Relaxed structures: C2/m NbAs2(10-1) on Fm-3m Xe(100)

5 cells of NbAs2(10-1) on 8 of Xe(100), with [101] along [011]; the film is strained by +1.7% and −1.2% in the plane and +0.1% along its normal. The learned potential PET-MAD placed the film on the substrate, for up to three pairs of terminations. DFT then relaxed up to 6 Å on each side of the interface, with the rest of the substrate held and the rest of the film rigid, and the same atoms of each slab alone.

The interface (80 As, 40 Nb and 48 Xe atoms), relaxed in r2SCAN+rVV10:
168
Lattice="8.6563 0 0 0 17.3126 0 0 0 46.08" pbc="T T F"
Xe 2.141 2.17 6.906
Xe 6.469 2.17 6.906
Xe 2.141 6.498 6.906
Xe 6.469 6.498 6.906
Xe 2.141 10.826 6.906
Xe 6.469 10.826 6.906
Xe 2.141 15.155 6.906
Xe 6.469 15.155 6.906
Xe 4.317 4.323 10.064
Xe 8.645 4.323 10.064
Xe 4.317 8.651 10.064
Xe 8.645 8.651 10.064
Xe 4.317 12.979 10.064
Xe 8.645 12.979 10.064
Xe 4.317 17.308 10.064
Xe 8.645 17.308 10.064
Xe 2.164 2.164 13.184
Xe 6.492 2.164 13.184
Xe 2.164 6.492 13.184
Xe 6.492 6.492 13.184
Xe 2.164 10.82 13.184
Xe 6.492 10.82 13.184
Xe 2.164 15.149 13.184
Xe 6.492 15.149 13.184
Xe 0 0 16.245
Xe 4.328 0 16.245
Xe 0 4.328 16.245
Xe 4.328 4.328 16.245
Xe 0 8.656 16.245
Xe 4.328 8.656 16.245
Xe 0 12.985 16.245
Xe 4.328 12.985 16.245
Xe 2.168 2.171 19.329
Xe 2.157 6.456 19.297
Xe 2.182 10.801 19.321
Xe 2.162 15.211 19.314
Xe 6.582 2.185 19.383
Xe 6.555 6.459 19.36
Xe 6.532 10.817 19.359
Xe 6.545 15.185 19.361
Xe 4.342 8.576 22.244
Xe 4.375 13.045 22.229
Xe 4.369 0.089 22.384
Xe 4.402 4.266 22.395
Xe 0.133 8.583 22.519
Xe 0.118 13.058 22.524
Xe 0.161 0.094 22.675
Xe 0.124 4.279 22.716
As 6.264 2.231 25.555
As 6.263 5.715 25.565
As 6.262 9.171 25.585
As 6.262 12.611 25.585
As 6.262 16.063 25.568
As 2.624 2.232 26.072
As 2.627 5.704 26.077
As 2.63 9.163 26.086
As 2.629 12.617 26.086
As 2.627 16.075 26.079
Nb 4.481 0.502 26.711
Nb 4.481 3.965 26.709
Nb 4.482 7.427 26.723
Nb 4.481 10.89 26.732
Nb 4.481 14.352 26.724
Nb 7.417 0.501 27.256
Nb 7.417 3.965 27.254
Nb 7.421 7.427 27.267
Nb 7.423 10.89 27.275
Nb 7.421 14.352 27.269
As 0.78 2.234 27.651
As 0.782 5.697 27.653
As 0.783 9.159 27.657
As 0.784 12.621 27.658
As 0.782 16.083 27.654
As 5.705 2.234 28.427
As 5.707 5.694 28.432
As 5.712 9.157 28.439
As 5.711 12.622 28.439
As 5.708 16.086 28.433
As 3.284 0.503 29.124
As 3.285 3.965 29.124
As 3.283 7.427 29.128
As 3.281 10.89 29.131
As 3.282 14.354 29.129
As 8.232 0.504 29.779
As 8.232 3.964 29.779
As 8.234 7.426 29.786
As 8.235 10.89 29.79
As 8.235 14.355 29.787
Nb 1.529 2.236 30.274
Nb 1.53 5.696 30.276
Nb 1.529 9.159 30.279
Nb 1.529 12.624 30.279
Nb 1.529 16.088 30.276
Nb 4.479 2.234 30.855
Nb 4.479 5.697 30.855
Nb 4.479 9.159 30.855
Nb 4.479 12.622 30.855
Nb 4.479 16.084 30.855
As 6.437 0.487 31.396
As 6.437 3.949 31.396
As 6.437 7.412 31.396
As 6.437 10.874 31.396
As 6.437 14.337 31.396
As 2.759 0.505 32.038
As 2.759 3.967 32.038
As 2.759 7.43 32.038
As 2.759 10.892 32.038
As 2.759 14.355 32.038
As 0.331 2.244 32.76
As 0.331 5.706 32.76
As 0.331 9.169 32.76
As 0.331 12.631 32.76
As 0.331 16.094 32.76
As 5.311 2.253 33.4
As 5.311 5.716 33.4
As 5.311 9.178 33.4
As 5.311 12.641 33.4
As 5.311 16.103 33.4
Nb 7.269 0.513 33.939
Nb 7.269 3.975 33.939
Nb 7.269 7.438 33.939
Nb 7.269 10.9 33.939
Nb 7.269 14.363 33.939
Nb 1.574 0.513 34.513
Nb 1.574 3.976 34.513
Nb 1.574 7.438 34.513
Nb 1.574 10.901 34.513
Nb 1.574 14.364 34.513
As 3.526 2.241 35.011
As 3.526 5.704 35.011
As 3.526 9.166 35.011
As 3.526 12.629 35.011
As 3.526 16.091 35.011
As 8.514 2.244 35.659
As 8.514 5.706 35.659
As 8.514 9.169 35.659
As 8.514 12.631 35.659
As 8.514 16.094 35.659
As 6.045 0.513 36.325
As 6.045 3.976 36.325
As 6.045 7.438 36.325
As 6.045 10.901 36.325
As 6.045 14.363 36.325
As 2.348 0.514 37.158
As 2.348 3.976 37.158
As 2.348 7.439 37.158
As 2.348 10.901 37.158
As 2.348 14.364 37.158
Nb 4.369 2.245 37.514
Nb 4.369 5.707 37.514
Nb 4.369 9.17 37.514
Nb 4.369 12.632 37.514
Nb 4.369 16.095 37.514
Nb 7.33 2.245 38.033
Nb 7.33 5.708 38.033
Nb 7.33 9.17 38.033
Nb 7.33 12.633 38.033
Nb 7.33 16.095 38.033
As 0.512 0.513 38.712
As 0.512 3.975 38.712
As 0.512 7.438 38.712
As 0.512 10.9 38.712
As 0.512 14.363 38.712
As 5.574 0.514 39.166
As 5.574 3.977 39.166
As 5.574 7.439 39.166
As 5.574 10.902 39.166
As 5.574 14.364 39.166

The strained slab of C2/m NbAs2(10-1) alone (80 As and 40 Nb atoms), relaxed in r2SCAN+rVV10:
120
Lattice="8.6563 0 0 0 17.3126 0 0 0 26.88" pbc="T T F"
As 6.308 2.236 6.601
As 6.308 5.698 6.601
As 6.308 9.161 6.601
As 6.308 12.624 6.601
As 6.308 16.086 6.601
As 2.676 2.236 7.135
As 2.677 5.699 7.136
As 2.677 9.161 7.136
As 2.677 12.624 7.136
As 2.676 16.086 7.135
Nb 4.529 0.505 7.757
Nb 4.529 3.967 7.758
Nb 4.53 7.43 7.758
Nb 4.53 10.893 7.758
Nb 4.529 14.355 7.757
Nb 7.465 0.505 8.301
Nb 7.465 3.967 8.301
Nb 7.465 7.43 8.301
Nb 7.465 10.893 8.301
Nb 7.465 14.355 8.301
As 0.826 2.236 8.703
As 0.826 5.699 8.703
As 0.826 9.162 8.703
As 0.826 12.624 8.703
As 0.826 16.087 8.703
As 5.755 2.236 9.473
As 5.755 5.699 9.473
As 5.755 9.162 9.473
As 5.755 12.624 9.473
As 5.755 16.087 9.473
As 3.334 0.506 10.17
As 3.334 3.969 10.17
As 3.334 7.431 10.17
As 3.334 10.894 10.17
As 3.334 14.356 10.17
As 8.279 0.506 10.825
As 8.279 3.968 10.825
As 8.279 7.431 10.825
As 8.279 10.893 10.825
As 8.279 14.356 10.825
Nb 1.576 2.239 11.32
Nb 1.576 5.701 11.32
Nb 1.576 9.164 11.32
Nb 1.576 12.626 11.32
Nb 1.576 16.089 11.32
Nb 4.525 2.237 11.898
Nb 4.525 5.7 11.898
Nb 4.525 9.162 11.898
Nb 4.525 12.625 11.898
Nb 4.525 16.087 11.898
As 6.482 0.489 12.438
As 6.482 3.952 12.438
As 6.482 7.415 12.438
As 6.482 10.877 12.438
As 6.482 14.34 12.438
As 2.804 0.508 13.08
As 2.804 3.97 13.08
As 2.804 7.433 13.08
As 2.804 10.895 13.08
As 2.804 14.358 13.08
As 0.376 2.247 13.803
As 0.376 5.709 13.803
As 0.376 9.172 13.803
As 0.376 12.634 13.803
As 0.376 16.097 13.803
As 5.356 2.256 14.442
As 5.356 5.719 14.442
As 5.356 9.181 14.442
As 5.356 12.644 14.442
As 5.356 16.106 14.442
Nb 7.315 0.516 14.981
Nb 7.315 3.978 14.981
Nb 7.315 7.441 14.981
Nb 7.315 10.903 14.981
Nb 7.315 14.366 14.981
Nb 1.619 0.516 15.555
Nb 1.619 3.979 15.555
Nb 1.619 7.441 15.555
Nb 1.619 10.904 15.555
Nb 1.619 14.366 15.555
As 3.571 2.244 16.053
As 3.571 5.706 16.053
As 3.571 9.169 16.053
As 3.571 12.632 16.053
As 3.571 16.094 16.053
As 8.559 2.247 16.701
As 8.559 5.709 16.701
As 8.559 9.172 16.701
As 8.559 12.634 16.701
As 8.559 16.097 16.701
As 6.09 0.516 17.368
As 6.09 3.979 17.368
As 6.09 7.441 17.368
As 6.09 10.904 17.368
As 6.09 14.366 17.368
As 2.393 0.517 18.2
As 2.393 3.979 18.2
As 2.393 7.442 18.2
As 2.393 10.904 18.2
As 2.393 14.367 18.2
Nb 4.414 2.247 18.557
Nb 4.414 5.71 18.557
Nb 4.414 9.172 18.557
Nb 4.414 12.635 18.557
Nb 4.414 16.098 18.557
Nb 7.375 2.248 19.075
Nb 7.375 5.711 19.075
Nb 7.375 9.173 19.075
Nb 7.375 12.636 19.075
Nb 7.375 16.098 19.075
As 0.557 0.516 19.754
As 0.557 3.978 19.754
As 0.557 7.441 19.754
As 0.557 10.903 19.754
As 0.557 14.366 19.754
As 5.62 0.517 20.208
As 5.62 3.979 20.208
As 5.62 7.442 20.208
As 5.62 10.905 20.208
As 5.62 14.367 20.208
